Relaxed surfaces of SiNi8Al2 (I4/mmm)

Miller indices refer to the conventional cell with roughly a = 3.6 Å, c = 19.5 Å. A slab's termination, or an adsorbate's site, needn't be the most stable one. Unless it was free, the lattice is the bulk crystal's, which may come from another functional.

A (116) slab with OH added as an adsorbate (Al20HNi80OSi10), relaxed in RPBE with the first 66 atoms held:
112
Lattice="10.4724 0 0 0 12.4121 0 0 0 22.3967" pbc="T T F"
Ni 1.334 1.895 5.786
Ni 3.902 1.895 5.786
Ni 6.57 1.895 5.786
Ni 9.139 1.895 5.786
Al 0 3.981 5.812
Al 5.236 3.981 5.812
Si 0 12.393 5.814
Si 5.236 12.393 5.814
Ni 2.618 4.044 5.903
Ni 7.854 4.044 5.903
Ni 1.316 6.155 5.976
Ni 3.92 6.155 5.976
Ni 6.552 6.155 5.976
Ni 9.156 6.155 5.976
Al 0 8.338 5.992
Ni 2.618 8.295 6.006
Al 5.236 8.338 5.992
Ni 7.854 8.295 6.006
Ni 1.292 10.478 6.048
Ni 3.945 10.478 6.048
Ni 6.528 10.478 6.048
Ni 9.181 10.478 6.048
Ni 1.308 0.19 7.71
Ni 3.929 0.19 7.71
Ni 6.544 0.19 7.71
Ni 9.165 0.19 7.71
Al 2.618 2.34 7.86
Al 7.854 2.34 7.86
Ni 0 2.38 7.874
Ni 5.236 2.38 7.874
Ni 1.305 4.52 7.947
Ni 3.931 4.52 7.947
Ni 6.542 4.52 7.947
Ni 9.167 4.52 7.947
Si 2.618 10.742 7.878
Si 7.854 10.742 7.878
Ni 0 6.666 7.999
Ni 5.236 6.666 7.999
Al 2.618 6.708 8.05
Al 7.854 6.708 8.05
Ni 1.31 8.854 8.087
Ni 3.926 8.854 8.087
Ni 6.547 8.854 8.087
Ni 9.162 8.854 8.087
Al 0 0.692 9.829
Al 5.236 0.692 9.829
Ni 1.314 10.97 9.763
Ni 3.922 10.97 9.763
Ni 6.551 10.97 9.763
Ni 9.158 10.97 9.763
Ni 2.618 0.761 9.874
Ni 7.854 0.761 9.874
Ni 1.302 2.893 9.948
Ni 3.934 2.893 9.948
Ni 6.538 2.893 9.948
Ni 9.171 2.893 9.948
Si 0 9.099 9.948
Si 5.236 9.099 9.948
Ni 2.618 5.024 10.022
Ni 7.854 5.024 10.022
Al 0 5.094 10.067
Al 5.236 5.094 10.067
Ni 1.314 7.227 10.134
Ni 3.922 7.227 10.134
Ni 6.551 7.227 10.134
Ni 9.158 7.227 10.134
Ni 1.312 9.345 11.805
Ni 3.925 9.345 11.805
Ni 6.548 9.343 11.807
Ni 9.161 9.343 11.807
Al 2.618 11.486 11.846
Al 7.854 11.49 11.844
Ni 1.305 1.258 11.937
Ni 3.931 1.258 11.937
Ni 6.543 1.267 11.944
Ni 9.166 1.267 11.944
Ni 5.24 11.528 11.893
Ni 10.468 11.528 11.893
Al 7.854 3.437 12.035
Si 2.618 7.45 12.019
Si 7.854 7.454 12.015
Ni 0.039 3.399 12.061
Al 2.618 3.448 12.073
Ni 5.198 3.399 12.061
Ni 1.3 5.591 12.185
Ni 3.937 5.591 12.185
Ni 6.549 5.588 12.175
Ni 9.159 5.588 12.175
Ni 1.275 7.72 13.833
Ni 3.961 7.72 13.833
Ni 6.538 7.731 13.847
Ni 9.17 7.731 13.847
Ni 2.618 9.885 13.89
Al 5.24 9.862 13.903
Ni 7.854 9.908 13.89
Al 10.469 9.862 13.903
Ni 1.312 12.024 13.916
Ni 3.924 12.024 13.916
Ni 6.556 12.039 13.919
Ni 9.153 12.039 13.919
Ni 2.618 1.695 13.957
Ni 7.854 1.735 13.995
Al 5.239 1.792 14.064
Al 10.469 1.792 14.064
Ni 6.575 3.886 14.104
Ni 9.133 3.886 14.104
Si 5.267 5.817 14.066
Si 10.442 5.817 14.066
Ni 1.317 3.914 14.219
Ni 3.919 3.914 14.219
O 2.618 4.142 15.636
H 2.618 5.075 15.91

A (116) slab with OH added as an adsorbate (Al20HNi80OSi10), relaxed in RPBE with the first 66 atoms held:
112
Lattice="10.4724 0 0 0 12.4121 0 0 0 22.3967" pbc="T T F"
Ni 1.334 1.895 5.786
Ni 3.902 1.895 5.786
Ni 6.57 1.895 5.786
Ni 9.139 1.895 5.786
Al 0 3.981 5.812
Al 5.236 3.981 5.812
Si 0 12.393 5.814
Si 5.236 12.393 5.814
Ni 2.618 4.044 5.903
Ni 7.854 4.044 5.903
Ni 1.316 6.155 5.976
Ni 3.92 6.155 5.976
Ni 6.552 6.155 5.976
Ni 9.156 6.155 5.976
Al 0 8.338 5.992
Ni 2.618 8.295 6.006
Al 5.236 8.338 5.992
Ni 7.854 8.295 6.006
Ni 1.292 10.478 6.048
Ni 3.945 10.478 6.048
Ni 6.528 10.478 6.048
Ni 9.181 10.478 6.048
Ni 1.308 0.19 7.71
Ni 3.929 0.19 7.71
Ni 6.544 0.19 7.71
Ni 9.165 0.19 7.71
Al 2.618 2.34 7.86
Al 7.854 2.34 7.86
Ni 0 2.38 7.874
Ni 5.236 2.38 7.874
Ni 1.305 4.52 7.947
Ni 3.931 4.52 7.947
Ni 6.542 4.52 7.947
Ni 9.167 4.52 7.947
Si 2.618 10.742 7.878
Si 7.854 10.742 7.878
Ni 0 6.666 7.999
Ni 5.236 6.666 7.999
Al 2.618 6.708 8.05
Al 7.854 6.708 8.05
Ni 1.31 8.854 8.087
Ni 3.926 8.854 8.087
Ni 6.547 8.854 8.087
Ni 9.162 8.854 8.087
Al 0 0.692 9.829
Al 5.236 0.692 9.829
Ni 1.314 10.97 9.763
Ni 3.922 10.97 9.763
Ni 6.551 10.97 9.763
Ni 9.158 10.97 9.763
Ni 2.618 0.761 9.874
Ni 7.854 0.761 9.874
Ni 1.302 2.893 9.948
Ni 3.934 2.893 9.948
Ni 6.538 2.893 9.948
Ni 9.171 2.893 9.948
Si 0 9.099 9.948
Si 5.236 9.099 9.948
Ni 2.618 5.024 10.022
Ni 7.854 5.024 10.022
Al 0 5.094 10.067
Al 5.236 5.094 10.067
Ni 1.314 7.227 10.134
Ni 3.922 7.227 10.134
Ni 6.551 7.227 10.134
Ni 9.158 7.227 10.134
Ni 1.308 9.342 11.809
Ni 3.925 9.345 11.811
Ni 6.548 9.343 11.807
Ni 9.163 9.344 11.808
Al 2.614 11.489 11.834
Al 7.857 11.485 11.842
Ni 6.545 1.259 11.944
Ni 9.169 1.26 11.938
Ni 0 11.534 11.892
Ni 5.241 11.529 11.886
Ni 1.334 1.276 11.979
Ni 3.951 1.268 11.988
Ni -0.001 3.397 12.016
Ni 5.237 3.385 12.041
Al 7.858 3.443 12.026
Si 2.62 7.453 12.02
Si 7.856 7.457 12.013
Al 2.629 3.441 12.055
Ni 1.303 5.595 12.183
Ni 3.921 5.578 12.202
Ni 6.54 5.6 12.171
Ni 9.162 5.594 12.185
Ni 1.286 7.717 13.846
Ni 3.943 7.732 13.849
Ni 6.536 7.733 13.843
Ni 9.174 7.725 13.845
Ni 2.602 9.889 13.889
Al 5.24 9.857 13.905
Ni 7.856 9.908 13.891
Al 10.464 9.857 13.907
Ni 1.307 12.018 13.914
Ni 3.919 11.996 13.877
Ni 6.552 12.033 13.915
Ni 9.149 12.041 13.916
Ni 7.859 1.748 13.987
Ni 2.529 1.729 14.058
Al 5.327 1.791 14.127
Al 10.45 1.797 14.077
Ni 1.284 3.916 14.093
Ni 6.613 3.938 14.087
Ni 9.135 3.895 14.109
Ni 3.913 3.988 14.146
Si 5.252 5.84 14.073
Si 10.456 5.821 14.084
O 3.998 2.323 15.383
H 3.95 2.349 16.352

A (116) slab with OH added as an adsorbate (Al20HNi80OSi10), relaxed in RPBE with the first 66 atoms held:
112
Lattice="10.4724 0 0 0 12.4121 0 0 0 22.3967" pbc="T T F"
Ni 1.334 1.895 5.786
Ni 3.902 1.895 5.786
Ni 6.57 1.895 5.786
Ni 9.139 1.895 5.786
Al 0 3.981 5.812
Al 5.236 3.981 5.812
Si 0 12.393 5.814
Si 5.236 12.393 5.814
Ni 2.618 4.044 5.903
Ni 7.854 4.044 5.903
Ni 1.316 6.155 5.976
Ni 3.92 6.155 5.976
Ni 6.552 6.155 5.976
Ni 9.156 6.155 5.976
Al 0 8.338 5.992
Ni 2.618 8.295 6.006
Al 5.236 8.338 5.992
Ni 7.854 8.295 6.006
Ni 1.292 10.478 6.048
Ni 3.945 10.478 6.048
Ni 6.528 10.478 6.048
Ni 9.181 10.478 6.048
Ni 1.308 0.19 7.71
Ni 3.929 0.19 7.71
Ni 6.544 0.19 7.71
Ni 9.165 0.19 7.71
Al 2.618 2.34 7.86
Al 7.854 2.34 7.86
Ni 0 2.38 7.874
Ni 5.236 2.38 7.874
Ni 1.305 4.52 7.947
Ni 3.931 4.52 7.947
Ni 6.542 4.52 7.947
Ni 9.167 4.52 7.947
Si 2.618 10.742 7.878
Si 7.854 10.742 7.878
Ni 0 6.666 7.999
Ni 5.236 6.666 7.999
Al 2.618 6.708 8.05
Al 7.854 6.708 8.05
Ni 1.31 8.854 8.087
Ni 3.926 8.854 8.087
Ni 6.547 8.854 8.087
Ni 9.162 8.854 8.087
Al 0 0.692 9.829
Al 5.236 0.692 9.829
Ni 1.314 10.97 9.763
Ni 3.922 10.97 9.763
Ni 6.551 10.97 9.763
Ni 9.158 10.97 9.763
Ni 2.618 0.761 9.874
Ni 7.854 0.761 9.874
Ni 1.302 2.893 9.948
Ni 3.934 2.893 9.948
Ni 6.538 2.893 9.948
Ni 9.171 2.893 9.948
Si 0 9.099 9.948
Si 5.236 9.099 9.948
Ni 2.618 5.024 10.022
Ni 7.854 5.024 10.022
Al 0 5.094 10.067
Al 5.236 5.094 10.067
Ni 1.314 7.227 10.134
Ni 3.922 7.227 10.134
Ni 6.551 7.227 10.134
Ni 9.158 7.227 10.134
Ni 6.552 9.341 11.801
Ni 9.172 9.332 11.823
Ni 3.926 9.357 11.816
Al 7.862 11.487 11.846
Ni 1.31 1.269 11.939
Ni 3.931 1.26 11.941
Ni 6.542 1.266 11.95
Ni 9.174 1.272 11.948
Ni 1.283 9.34 11.86
Ni 0 11.524 11.911
Al 2.619 11.471 11.851
Ni 5.249 11.533 11.887
Ni 0.014 3.417 12.021
Ni 5.23 3.404 12.022
Al 7.849 3.434 12.03
Al 2.619 3.454 12.037
Si 7.844 7.45 11.999
Si 2.621 7.48 12.032
Ni 1.309 5.632 12.207
Ni 3.931 5.604 12.188
Ni 6.543 5.586 12.183
Ni 9.148 5.578 12.173
Ni 4.019 7.697 13.812
Ni 9.167 7.664 13.807
Ni 1.306 7.598 13.922
Ni 6.558 7.708 13.851
Ni 2.718 9.866 13.943
Al 5.271 9.858 13.897
Ni 7.861 9.899 13.892
Ni 3.933 12.032 13.905
Ni 6.564 12.035 13.917
Ni 1.332 12.077 13.889
Ni 9.152 12.052 13.929
Ni 2.635 1.745 13.983
Ni 7.848 1.727 13.997
Al 10.391 9.887 13.965
Al 0.008 1.798 14.082
Al 5.231 1.793 14.08
Ni 1.349 3.876 14.12
Ni 3.906 3.894 14.115
Ni 6.57 3.872 14.108
Ni 9.123 3.855 14.108
Si 10.442 5.736 14.07
Si 5.259 5.788 14.088
O 1.196 9.226 15.209
H 1.182 9.137 16.177

A (116) slab with CO added as an adsorbate (Al20CNi80OSi10), relaxed in RPBE with the first 66 atoms held:
112
Lattice="10.4724 0 0 0 12.4121 0 0 0 22.3967" pbc="T T F"
Ni 1.334 1.895 5.786
Ni 3.902 1.895 5.786
Ni 6.57 1.895 5.786
Ni 9.139 1.895 5.786
Al 0 3.981 5.812
Al 5.236 3.981 5.812
Si 0 12.393 5.814
Si 5.236 12.393 5.814
Ni 2.618 4.044 5.903
Ni 7.854 4.044 5.903
Ni 1.316 6.155 5.976
Ni 3.92 6.155 5.976
Ni 6.552 6.155 5.976
Ni 9.156 6.155 5.976
Al 0 8.338 5.992
Ni 2.618 8.295 6.006
Al 5.236 8.338 5.992
Ni 7.854 8.295 6.006
Ni 1.292 10.478 6.048
Ni 3.945 10.478 6.048
Ni 6.528 10.478 6.048
Ni 9.181 10.478 6.048
Ni 1.308 0.19 7.71
Ni 3.929 0.19 7.71
Ni 6.544 0.19 7.71
Ni 9.165 0.19 7.71
Al 2.618 2.34 7.86
Al 7.854 2.34 7.86
Ni 0 2.38 7.874
Ni 5.236 2.38 7.874
Ni 1.305 4.52 7.947
Ni 3.931 4.52 7.947
Ni 6.542 4.52 7.947
Ni 9.167 4.52 7.947
Si 2.618 10.742 7.878
Si 7.854 10.742 7.878
Ni 0 6.666 7.999
Ni 5.236 6.666 7.999
Al 2.618 6.708 8.05
Al 7.854 6.708 8.05
Ni 1.31 8.854 8.087
Ni 3.926 8.854 8.087
Ni 6.547 8.854 8.087
Ni 9.162 8.854 8.087
Al 0 0.692 9.829
Al 5.236 0.692 9.829
Ni 1.314 10.97 9.763
Ni 3.922 10.97 9.763
Ni 6.551 10.97 9.763
Ni 9.158 10.97 9.763
Ni 2.618 0.761 9.874
Ni 7.854 0.761 9.874
Ni 1.302 2.893 9.948
Ni 3.934 2.893 9.948
Ni 6.538 2.893 9.948
Ni 9.171 2.893 9.948
Si 0 9.099 9.948
Si 5.236 9.099 9.948
Ni 2.618 5.024 10.022
Ni 7.854 5.024 10.022
Al 0 5.094 10.067
Al 5.236 5.094 10.067
Ni 1.314 7.227 10.134
Ni 3.922 7.227 10.134
Ni 6.551 7.227 10.134
Ni 9.158 7.227 10.134
Ni 1.31 9.344 11.81
Ni 3.927 9.344 11.81
Ni 6.546 9.342 11.812
Ni 9.163 9.342 11.812
Al 2.618 11.487 11.845
Al 7.854 11.488 11.841
Ni 1.307 1.261 11.941
Ni 3.929 1.261 11.941
Ni 5.238 11.533 11.898
Ni 10.47 11.533 11.898
Ni 6.553 1.271 11.963
Ni 9.156 1.271 11.963
Al 2.618 3.443 12.032
Ni 5.239 3.397 12.019
Al 7.854 3.445 12.042
Ni 10.469 3.397 12.019
Si 7.854 7.45 12.018
Si 2.618 7.456 12.016
Ni 1.308 5.594 12.184
Ni 3.928 5.594 12.184
Ni 6.543 5.585 12.197
Ni 9.166 5.585 12.197
Ni 1.295 7.72 13.845
Ni 3.942 7.72 13.845
Ni 6.523 7.717 13.843
Ni 9.186 7.717 13.843
Al 0.002 9.858 13.91
Ni 2.618 9.901 13.89
Al 5.234 9.858 13.91
Ni 7.854 9.9 13.89
Ni 1.316 12.034 13.92
Ni 3.92 12.034 13.92
Ni 6.561 12.04 13.918
Ni 9.147 12.039 13.918
Ni 2.618 1.737 13.986
Al 0.026 1.791 14.054
Al 5.21 1.791 14.054
Ni 7.854 1.767 14.107
Ni 1.335 3.888 14.105
Ni 3.901 3.888 14.105
Si 0.014 5.805 14.085
Si 5.222 5.806 14.085
Ni 6.569 3.89 14.159
Ni 9.139 3.89 14.159
C 7.854 3.218 15.475
O 7.855 3.203 16.667

A (116) slab with CO added as an adsorbate (Al20CNi80OSi10), relaxed in RPBE with the first 66 atoms held:
112
Lattice="10.4724 0 0 0 12.4121 0 0 0 22.3967" pbc="T T F"
Ni 1.334 1.895 5.786
Ni 3.902 1.895 5.786
Ni 6.57 1.895 5.786
Ni 9.139 1.895 5.786
Al 0 3.981 5.812
Al 5.236 3.981 5.812
Si 0 12.393 5.814
Si 5.236 12.393 5.814
Ni 2.618 4.044 5.903
Ni 7.854 4.044 5.903
Ni 1.316 6.155 5.976
Ni 3.92 6.155 5.976
Ni 6.552 6.155 5.976
Ni 9.156 6.155 5.976
Al 0 8.338 5.992
Ni 2.618 8.295 6.006
Al 5.236 8.338 5.992
Ni 7.854 8.295 6.006
Ni 1.292 10.478 6.048
Ni 3.945 10.478 6.048
Ni 6.528 10.478 6.048
Ni 9.181 10.478 6.048
Ni 1.308 0.19 7.71
Ni 3.929 0.19 7.71
Ni 6.544 0.19 7.71
Ni 9.165 0.19 7.71
Al 2.618 2.34 7.86
Al 7.854 2.34 7.86
Ni 0 2.38 7.874
Ni 5.236 2.38 7.874
Ni 1.305 4.52 7.947
Ni 3.931 4.52 7.947
Ni 6.542 4.52 7.947
Ni 9.167 4.52 7.947
Si 2.618 10.742 7.878
Si 7.854 10.742 7.878
Ni 0 6.666 7.999
Ni 5.236 6.666 7.999
Al 2.618 6.708 8.05
Al 7.854 6.708 8.05
Ni 1.31 8.854 8.087
Ni 3.926 8.854 8.087
Ni 6.547 8.854 8.087
Ni 9.162 8.854 8.087
Al 0 0.692 9.829
Al 5.236 0.692 9.829
Ni 1.314 10.97 9.763
Ni 3.922 10.97 9.763
Ni 6.551 10.97 9.763
Ni 9.158 10.97 9.763
Ni 2.618 0.761 9.874
Ni 7.854 0.761 9.874
Ni 1.302 2.893 9.948
Ni 3.934 2.893 9.948
Ni 6.538 2.893 9.948
Ni 9.171 2.893 9.948
Si 0 9.099 9.948
Si 5.236 9.099 9.948
Ni 2.618 5.024 10.022
Ni 7.854 5.024 10.022
Al 0 5.094 10.067
Al 5.236 5.094 10.067
Ni 1.314 7.227 10.134
Ni 3.922 7.227 10.134
Ni 6.551 7.227 10.134
Ni 9.158 7.227 10.134
Ni 1.313 9.344 11.821
Ni 3.924 9.344 11.822
Ni 6.547 9.338 11.806
Ni 9.161 9.338 11.805
Al 7.854 11.483 11.842
Ni 6.541 1.259 11.944
Ni 9.168 1.259 11.945
Ni 0.007 11.529 11.907
Al 2.618 11.483 11.865
Ni 5.229 11.528 11.907
Ni 1.307 1.253 11.953
Ni 3.929 1.252 11.953
Ni 0 3.398 12.022
Al 2.618 3.442 12.04
Ni 5.236 3.398 12.022
Al 7.854 3.442 12.034
Si 2.618 7.449 12.008
Si 7.854 7.45 12.014
Ni 1.305 5.59 12.185
Ni 3.931 5.589 12.185
Ni 6.543 5.593 12.186
Ni 9.165 5.592 12.186
Ni 1.296 7.71 13.831
Ni 3.94 7.711 13.831
Ni 6.531 7.717 13.843
Ni 9.179 7.717 13.844
Al 10.46 9.85 13.893
Al 5.25 9.85 13.894
Ni 7.855 9.905 13.885
Ni 6.554 12.046 13.914
Ni 9.155 12.046 13.914
Ni 7.854 1.744 13.987
Ni 2.619 1.775 13.978
Ni 2.618 9.905 13.997
Ni 1.326 12.031 13.998
Ni 3.91 12.031 13.999
Al 0.001 1.807 14.076
Al 5.236 1.808 14.074
Ni 1.332 3.906 14.114
Ni 3.904 3.906 14.115
Ni 6.572 3.893 14.108
Ni 9.137 3.892 14.108
Si 5.24 5.808 14.083
Si 10.469 5.808 14.083
C 2.619 11.346 15.32
O 2.621 11.358 16.512
